Relaxed point defects in AuCu5Ga2Al4O12 (P2/m)

Each is one defect in a periodic cell, named by the atoms that it adds and removes. Nearby atoms may have rearranged, and its site needn't be the most stable one. Unless it was free, the lattice is the bulk crystal's, which may come from another functional.

N in place of one O atom (Al16Au4Cu20Ga8NO47, charge +1), loosely relaxed in HSE06:
96
Lattice="-8.3637 0 -5.7545 1.6542 -8.6745 -5.7522 -1.6542 -8.6745 5.7522" pbc="T T T"
Au -6.706 -8.673 -11.495
N -6.675 -8.673 -9.57
Al -7.535 -13.004 -8.631
Al -5.053 -8.674 -8.639
Al -7.534 -4.345 -8.632
O -3.412 -8.674 -7.712
O -5.78 -10.166 -7.599
O -5.779 -7.181 -7.599
Cu -8.353 -14.411 -5.754
Cu -8.354 -11.596 -5.767
Cu -0.854 -10.124 -5.754
Au -3.367 -8.674 -5.753
Cu -0.853 -7.225 -5.754
Cu -8.354 -5.752 -5.768
Cu -8.352 -2.939 -5.755
Cu -5.863 -13.014 -5.743
Cu -3.357 -11.618 -5.745
Cu -5.854 -10.165 -5.741
Cu -5.854 -7.183 -5.741
Cu -3.358 -5.73 -5.746
Cu -5.863 -4.334 -5.743
O -5.881 -15.863 -3.871
O -8.314 -14.363 -3.873
O -3.316 -14.393 -3.858
O -5.842 -13.006 -3.852
O -0.835 -13.011 -3.863
O -8.33 -11.617 -3.869
O -3.328 -11.63 -3.86
O -5.913 -10.139 -3.865
O -0.951 -10.144 -3.889
O -5.912 -7.209 -3.866
O -0.951 -7.205 -3.89
O -8.33 -5.731 -3.869
O -3.329 -5.718 -3.86
O -5.842 -4.343 -3.853
O -0.836 -4.338 -3.862
O -8.314 -2.987 -3.874
O -3.316 -2.955 -3.858
O -5.882 -1.486 -3.871
O -8.299 -8.674 -3.793
O -3.319 -8.675 -3.794
Ga -4.182 -15.841 -2.871
Al -6.689 -14.431 -2.863
Al -1.675 -14.427 -2.877
Al -4.182 -13.008 -2.869
Al -6.693 -11.59 -2.869
Al -1.673 -11.584 -2.876
Ga -4.188 -10.181 -2.872
Ga 0.843 -10.139 -2.94
Al -6.693 -8.674 -2.872
Al -1.689 -8.674 -2.876
Ga -4.187 -7.167 -2.872
Ga 0.843 -7.209 -2.939
Al -6.693 -5.758 -2.87
Al -1.674 -5.766 -2.877
Al -4.183 -4.34 -2.87
Al -6.69 -2.917 -2.863
Al -1.675 -2.921 -2.877
Ga -4.183 -1.506 -2.871
O -5.074 -8.674 -1.953
O -2.45 -15.887 -1.875
O -5.033 -14.387 -1.878
O -0.035 -14.396 -1.887
O -7.531 -12.997 -1.88
O -2.514 -13.008 -1.886
O -5.049 -11.623 -1.878
O -0.025 -11.604 -1.907
O -7.47 -10.133 -1.866
O -2.474 -10.142 -1.874
O -0.105 -8.674 -1.942
O -7.47 -7.214 -1.866
O -2.474 -7.207 -1.874
O -5.05 -5.725 -1.879
O -0.025 -5.745 -1.908
O -7.532 -4.351 -1.88
O -2.514 -4.34 -1.888
O -5.034 -2.961 -1.878
O -0.035 -2.953 -1.887
O -2.451 -1.461 -1.875
Cu -2.499 -13.012 0.002
Cu -5.009 -11.613 0.008
Cu -2.511 -10.155 -0.002
Cu -7.534 -10.133 0.01
Au -5.015 -8.674 0.006
Au -0.015 -8.675 0.002
Cu -7.533 -7.216 0.01
Cu -2.511 -7.194 -0.002
Cu -5.01 -5.736 0.007
Cu -2.499 -4.336 0.001
O -2.562 -10.147 1.869
O -2.562 -7.201 1.869
O -4.951 -8.674 1.962
Ga -0.831 -10.174 2.871
Al -3.326 -8.674 2.869
Ga -0.83 -7.174 2.87
O -1.712 -8.674 3.76

N in place of one O atom (Al16Au4Cu20Ga8NO47, atomic moments summing to 1.2 μB), loosely relaxed in HSE06:
96
Lattice="-8.3637 0 -5.7545 1.6542 -8.6745 -5.7522 -1.6542 -8.6745 5.7522" pbc="T T T"
N -6.669 -8.675 -9.572
Ga -7.515 -10.134 -8.7
Ga -7.514 -7.216 -8.7
Al -5.051 -8.675 -8.645
Al -7.531 -4.345 -8.633
O -3.41 -8.675 -7.719
O -5.774 -10.171 -7.604
O -5.774 -7.178 -7.604
Cu -8.351 -14.404 -5.756
Cu -8.351 -11.596 -5.771
Cu -0.847 -10.135 -5.756
Au -3.358 -8.676 -5.757
Cu -0.847 -7.214 -5.756
Cu -8.351 -5.754 -5.771
Cu -8.351 -2.945 -5.757
Au -8.361 0 -5.751
Cu -5.86 -13.014 -5.746
Cu -3.352 -11.619 -5.748
Cu -5.849 -10.167 -5.744
Cu -5.849 -7.183 -5.744
Cu -3.351 -5.731 -5.747
Cu -5.86 -4.335 -5.746
O -5.876 -15.859 -3.869
O -8.312 -14.358 -3.872
O -3.315 -14.392 -3.861
O -5.838 -13.004 -3.851
O -0.834 -13.011 -3.861
O -8.328 -11.616 -3.872
O -3.328 -11.631 -3.862
O -5.909 -10.14 -3.865
O -0.95 -10.147 -3.886
O -5.909 -7.21 -3.865
O -0.949 -7.202 -3.886
O -8.328 -5.733 -3.872
O -3.328 -5.719 -3.862
O -5.838 -4.345 -3.85
O -0.834 -4.339 -3.86
O -8.312 -2.991 -3.873
O -3.315 -2.958 -3.861
O -5.876 -1.491 -3.869
O -8.296 -8.675 -3.792
O -3.314 -8.675 -3.793
Ga -4.18 -15.843 -2.873
Al -6.686 -14.431 -2.865
Al -1.673 -14.427 -2.879
Al -4.179 -13.008 -2.872
Al -6.69 -11.589 -2.874
Al -1.671 -11.583 -2.877
Ga -4.185 -10.179 -2.875
Al -6.69 -8.675 -2.874
Al -1.687 -8.675 -2.878
Ga -4.185 -7.171 -2.874
Al -6.691 -5.76 -2.874
Al -1.671 -5.767 -2.878
Al -9.186 -4.33 -2.881
Al -4.18 -4.341 -2.872
Al -6.687 -2.918 -2.865
Al -1.673 -2.921 -2.88
Ga -4.18 -1.506 -2.873
O -5.074 -8.675 -1.958
O -2.45 -15.884 -1.882
O -5.028 -14.385 -1.88
O -0.032 -14.394 -1.892
O -7.527 -12.996 -1.887
O -2.513 -13.009 -1.893
O -5.046 -11.623 -1.882
O -0.021 -11.604 -1.911
O -7.467 -10.137 -1.874
O -2.474 -10.144 -1.879
O -0.107 -8.675 -1.945
O -7.467 -7.212 -1.874
O -2.474 -7.206 -1.879
O -5.046 -5.726 -1.882
O -0.021 -5.745 -1.911
O -7.527 -4.353 -1.887
O -2.512 -4.341 -1.894
O -5.028 -2.964 -1.88
O -0.032 -2.955 -1.893
O -2.45 -1.465 -1.882
Cu -2.496 -13.011 0
Cu -5.01 -11.613 0.005
Cu -2.511 -10.157 -0.005
Cu -7.534 -10.144 0.007
Au -5.019 -8.675 0.004
Au -0.013 -8.675 0.003
Cu -7.533 -7.205 0.007
Cu -2.511 -7.193 -0.004
Cu -5.011 -5.736 0.005
Cu -2.496 -4.339 -0.001
O -2.56 -10.15 1.87
O -2.56 -7.2 1.871
O -4.947 -8.675 1.963
Ga -0.829 -10.174 2.87
Al -3.325 -8.675 2.866
Ga -0.829 -7.176 2.87
O -1.711 -8.675 3.754

N in place of one O atom (Al16Au4Cu20Ga8NO47, charge -1), loosely relaxed in HSE06:
96
Lattice="-8.3637 0 -5.7545 1.6542 -8.6745 -5.7522 -1.6542 -8.6745 5.7522" pbc="T T T"
N -6.669 -8.675 -9.571
Ga -7.514 -10.127 -8.706
Al -5.054 -8.674 -8.652
Ga -7.512 -7.223 -8.706
Al -7.53 -4.345 -8.633
O -3.415 -8.675 -7.727
O -5.776 -10.176 -7.607
O -5.776 -7.172 -7.606
Cu -8.35 -14.411 -5.756
Cu -8.35 -11.596 -5.772
Cu -0.853 -10.147 -5.756
Au -3.362 -8.676 -5.758
Cu -0.853 -7.203 -5.756
Cu -8.351 -5.753 -5.772
Cu -8.35 -2.939 -5.756
Cu -5.859 -13.017 -5.746
Cu -3.35 -11.617 -5.747
Cu -5.852 -10.17 -5.745
Cu -5.852 -7.18 -5.744
Cu -3.35 -5.733 -5.746
Cu -5.859 -4.333 -5.745
O -5.872 -15.853 -3.863
O -8.313 -14.355 -3.871
O -3.314 -14.388 -3.861
O -0.834 -13.011 -3.858
O -8.33 -11.617 -3.873
O -3.329 -11.632 -3.86
O -0.952 -10.152 -3.879
O -5.908 -10.142 -3.863
O -5.908 -7.208 -3.862
O -0.951 -7.198 -3.878
O -8.33 -5.732 -3.873
O -3.329 -5.718 -3.86
O -0.834 -4.339 -3.857
O -8.313 -2.995 -3.871
O -3.315 -2.962 -3.861
O -5.873 -1.497 -3.863
O -5.839 -13.002 -3.848
O -8.294 -8.675 -3.791
O -3.315 -8.675 -3.786
O -5.839 -4.347 -3.847
Ga -4.181 -15.844 -2.873
Al -6.686 -14.434 -2.866
Al -1.673 -14.429 -2.878
Al -4.18 -13.008 -2.872
Al -6.691 -11.588 -2.874
Al -1.671 -11.581 -2.877
Ga -4.185 -10.177 -2.874
Al -6.691 -8.675 -2.872
Al -1.687 -8.675 -2.881
Ga -4.185 -7.173 -2.874
Al -6.691 -5.762 -2.874
Al -1.671 -5.769 -2.877
Al -9.185 -4.33 -2.88
Al -4.18 -4.341 -2.872
Al -6.687 -2.915 -2.865
Al -1.673 -2.92 -2.878
Ga -4.181 -1.505 -2.873
O -5.075 -8.675 -1.962
O -2.453 -15.878 -1.889
O -5.027 -14.381 -1.879
O -0.031 -14.391 -1.893
O -7.526 -12.997 -1.89
O -2.512 -13.007 -1.895
O -5.045 -11.625 -1.883
O -0.019 -11.604 -1.912
O -7.466 -10.141 -1.881
O -2.476 -10.147 -1.881
O -0.113 -8.674 -1.944
O -7.465 -7.208 -1.881
O -2.475 -7.203 -1.88
O -5.045 -5.725 -1.883
O -0.019 -5.745 -1.913
O -7.526 -4.353 -1.89
O -2.512 -4.343 -1.896
O -5.027 -2.968 -1.88
O -0.031 -2.959 -1.893
O -2.453 -1.471 -1.889
Cu -2.496 -13.013 0.001
Cu -5.012 -11.612 0.005
Cu -7.524 -10.155 0.006
Cu -2.511 -10.16 -0.004
Au -5.014 -8.675 0.004
Au -0.015 -8.676 0.003
Cu -7.524 -7.195 0.006
Cu -2.511 -7.189 -0.003
Cu -5.012 -5.737 0.005
Cu -2.496 -4.336 0
Au 0 0 -0.001
O -2.558 -10.152 1.874
O -2.557 -7.197 1.875
O -4.944 -8.675 1.967
Ga -0.828 -10.172 2.875
Al -3.326 -8.675 2.87
Ga -0.828 -7.178 2.875
O -1.712 -8.675 3.749
